Relaxed crystal structures

KAlS2 (C2/c), relaxed in HSEsol:
{"group": "C2/c", "cell": {"a": 10.329, "b": 10.329, "c": 14.676, "beta": 100.15}, "sites": [["K", "8f", 0.4646, 0.1875, 0.1112], ["K", "8f", 0.2152, 0.0617, 0.6097], ["Al", "8f", 0.3983, 0.1891, 0.8371], ["Al", "8f", 0.1451, 0.0642, 0.3374], ["S", "4e", 0, 0.9344, 0.25], ["S", "4e", 0, 0.4408, 0.25], ["S", "8f", 0.2057, 0.4372, 0.0724], ["S", "8f", 0.2533, 0.1877, 0.2504], ["S", "8f", 0.4551, 0.3124, 0.5687]]}

KAlS2 (P212121), relaxed in HSEsol:
{"group": "P2_12_12_1", "cell": {"a": 6.669, "b": 6.685, "c": 8.77}, "sites": [["K", "4a", 0.0554, 0.7532, 0.6284], ["Al", "4a", 0.9999, 0.7237, 0.1252], ["S", "4a", 0.1467, 0.9415, 0.2849], ["S", "4a", 0.2338, 0.6049, 0.965]]}

KAlS2 (Pna21), relaxed in HSEsol:
{"group": "Pna2_1", "cell": {"a": 6.368, "b": 9.876, "c": 6.325}, "sites": [["K", "4a", 0.5089, 0.1234, 0.5], ["Al", "4a", 0.0454, 0.1252, 0.0458], ["S", "4a", 0.0202, 0.0758, 0.3936], ["S", "4a", 0.382, 0.1794, 0.9714]]}

KAlSe2 (C2/c), relaxed in HSEsol:
{"group": "C2/c", "cell": {"a": 10.836, "b": 10.836, "c": 15.33, "beta": 100.2}, "sites": [["K", "8f", 0.4641, 0.1874, 0.11], ["K", "8f", 0.2157, 0.0618, 0.6124], ["Al", "8f", 0.3983, 0.1891, 0.8373], ["Al", "8f", 0.1452, 0.064, 0.3376], ["Se", "4e", 0, 0.9307, 0.25], ["Se", "4e", 0, 0.4443, 0.25], ["Se", "8f", 0.205, 0.4371, 0.0693], ["Se", "8f", 0.2569, 0.1877, 0.2504], ["Se", "8f", 0.4544, 0.3127, 0.5661]]}
